Relaxed surfaces of Rh2AsSn (Pmn21)

Miller indices refer to the conventional cell with roughly a = 3.8 Å, b = 5.7 Å, c = 6.2 Å. A slab's termination, or an adsorbate's site, needn't be the most stable one. Unless it was free, the lattice is the bulk crystal's, which may come from another functional.

A (101) slab (8 As, 16 Rh and 8 Sn atoms), relaxed in r2SCAN+rVV10 with the first 12 atoms held:
32
Lattice="5.7808 0 0 0 7.2882 0 0 0 25.9903" pbc="T T F"
Rh 1.321 1.012 11.252
Rh 4.46 4.656 11.252
Rh 4.411 1.568 11.577
Rh 1.37 5.212 11.577
As 0.349 3.088 12.466
As 5.432 6.732 12.466
Sn 2.585 1.251 13.524
Sn 3.196 4.895 13.524
Rh 4.46 2.797 14.429
Rh 1.321 6.441 14.429
Rh 1.37 3.353 14.754
Rh 4.411 6.997 14.754
Sn 3.26 1.301 7.236
Sn 2.521 4.945 7.236
Rh 1.329 2.787 8.208
Rh 4.451 6.431 8.208
Rh 4.348 3.421 8.443
Rh 1.433 7.065 8.443
As 5.438 1.281 9.207
As 0.343 4.925 9.207
Sn 2.595 3.112 10.387
Sn 3.186 6.756 10.387
As 0.306 1.244 15.613
As 5.475 4.888 15.613
Sn 3.229 3.078 16.762
Sn 2.551 6.722 16.762
Rh 4.522 0.931 17.53
Rh 1.259 4.575 17.53
Rh 1.359 1.577 17.737
Rh 4.421 5.221 17.737
As 5.418 3.078 18.644
As 0.363 6.723 18.644

A (011) slab (6 As, 12 Rh and 6 Sn atoms), relaxed in r2SCAN+rVV10 with the first 10 atoms held:
24
Lattice="3.6809 0 0 0 8.5432 0 0 0 26.1742" pbc="T T F"
As 1.84 7.678 10.491
Sn 0 1.422 11.426
As 0 4.89 12.106
Rh 0 7.349 12.18
Rh 1.84 3.179 12.291
Rh 1.84 5.475 13.836
Rh 0 1.371 14.019
Sn 1.84 8.063 14.005
As 1.84 3.046 14.748
Sn 0 5.333 15.683
Sn 0 5.837 7.149
As 0 0.893 7.903
Rh 0 3.309 8.046
Rh 1.84 7.742 8.088
Rh 1.84 1.517 9.578
Sn 1.84 4.125 9.681
Rh 0 6.005 9.776
As 0 0.304 16.404
Rh 0 2.755 16.459
Rh 1.84 7.051 16.505
Rh 1.84 0.91 17.875
Sn 1.84 3.515 18.306
Rh 0 5.543 18.282
As 1.84 7.158 18.884

A (001) slab (6 As, 12 Rh and 6 Sn atoms), relaxed in r2SCAN+rVV10 with the first 12 atoms held:
24
Lattice="3.6809 0 0 0 5.7808 0 0 0 32.16" pbc="T T F"
Rh 0 1.37 11.7
Sn 1.84 3.196 12.409
As 0 5.432 13.46
Rh 1.84 1.321 14.201
Rh 1.84 4.411 14.845
Sn 0 2.585 15.554
As 1.84 0.349 16.606
Rh 0 4.46 17.346
Rh 0 1.37 17.991
Sn 1.84 3.196 18.7
As 0 5.432 19.751
Rh 1.84 1.321 20.491
As 0 5.452 7.3
Rh 1.84 1.279 8.04
Rh 1.84 4.471 8.589
Sn 0 2.656 9.212
As 1.84 0.361 10.334
Rh 0 4.467 11.09
Rh 1.84 4.419 21.123
Sn 0 2.611 21.819
As 1.84 0.332 22.921
Rh 0 4.527 23.583
Rh 0 1.444 24.16
Sn 1.84 3.229 24.888

A (120) slab (10 As, 20 Rh and 10 Sn atoms), relaxed in r2SCAN+rVV10:
40
Lattice="6.2904 0 0 0 9.3602 0 0 0 25.1184" pbc="T T F"
Sn 5.704 1.645 7.217
As 3.737 6.348 7.225
Rh 4.394 4.011 7.512
Rh 5.02 8.433 7.763
Sn 2.524 2.624 8.543
Rh 1.98 5.297 8.515
As 0.545 7.27 8.818
Rh 1.188 0.363 8.855
Sn 5.928 4.26 9.458
As 3.541 9.084 9.465
Rh 4.447 6.411 9.571
Rh 4.984 1.684 9.838
Rh 1.911 7.88 10.833
Rh 1.295 2.971 10.941
Sn 2.628 5.269 11.052
As 0.495 0.6 11.166
As 3.644 2.466 11.712
Sn 5.763 7.092 11.71
Rh 4.412 9.317 11.918
Rh 5.064 4.509 12.015
Rh 1.919 1.379 13.103
Rh 1.267 5.931 13.201
As 0.499 3.422 13.406
Sn 2.618 8.156 13.408
As 3.64 5.287 13.953
Sn 5.773 0.619 14.066
Rh 4.44 2.916 14.177
Rh 5.056 7.368 14.286
Rh 1.838 4.204 15.28
Rh 1.302 8.836 15.547
Sn 2.783 1.627 15.66
As 0.396 6.164 15.653
Rh 4.333 5.525 16.263
As 3.69 7.978 16.301
Rh 5.125 0.591 16.603
Sn 5.669 3.264 16.576
Rh 1.875 6.815 17.356
Rh 1.248 1.877 17.606
Sn 2.559 4.243 17.902
As 0.592 8.9 17.893

A (111) slab (8 As, 16 Rh and 8 Sn atoms), relaxed in r2SCAN+rVV10 with the first 14 atoms held:
32
Lattice="6.8532 0 0 1.9771 7.0149 0 0 0 25.215" pbc="T T F"
Sn 5.079 1.799 10.781
Rh 3.025 0.199 10.965
Sn 6.584 5.161 11.075
As 2.605 6.26 11.225
Rh 4.055 4.273 11.274
As 2.205 2.586 11.561
Rh 6.661 2.96 12.477
Rh 5.631 0.042 12.738
Sn 3.102 0.425 13.565
Rh 3.025 5.839 13.749
Sn 4.607 3.787 13.859
As 7.481 4.885 14.009
Rh 2.077 2.898 14.058
As 7.081 1.212 14.345
Rh 2.579 2.694 7.592
Sn 6.935 3.246 7.852
Sn 8.513 6.486 8.232
Rh 4.996 1.532 8.285
As 2.717 0.559 8.441
Rh 6.01 5.624 8.559
As 4.188 3.964 8.781
Rh 1.769 4.34 9.696
Rh 0.809 1.365 9.826
Rh 4.643 1.573 15.308
Rh 5.647 5.703 15.443
Rh 7.9 4.554 16.404
Sn 3.197 6.05 16.462
Rh 7.072 1.58 16.684
Sn 2.688 2.637 16.75
As 5.583 3.534 16.771
As 7.245 6.857 17.047
Rh 3.053 0.33 17.676
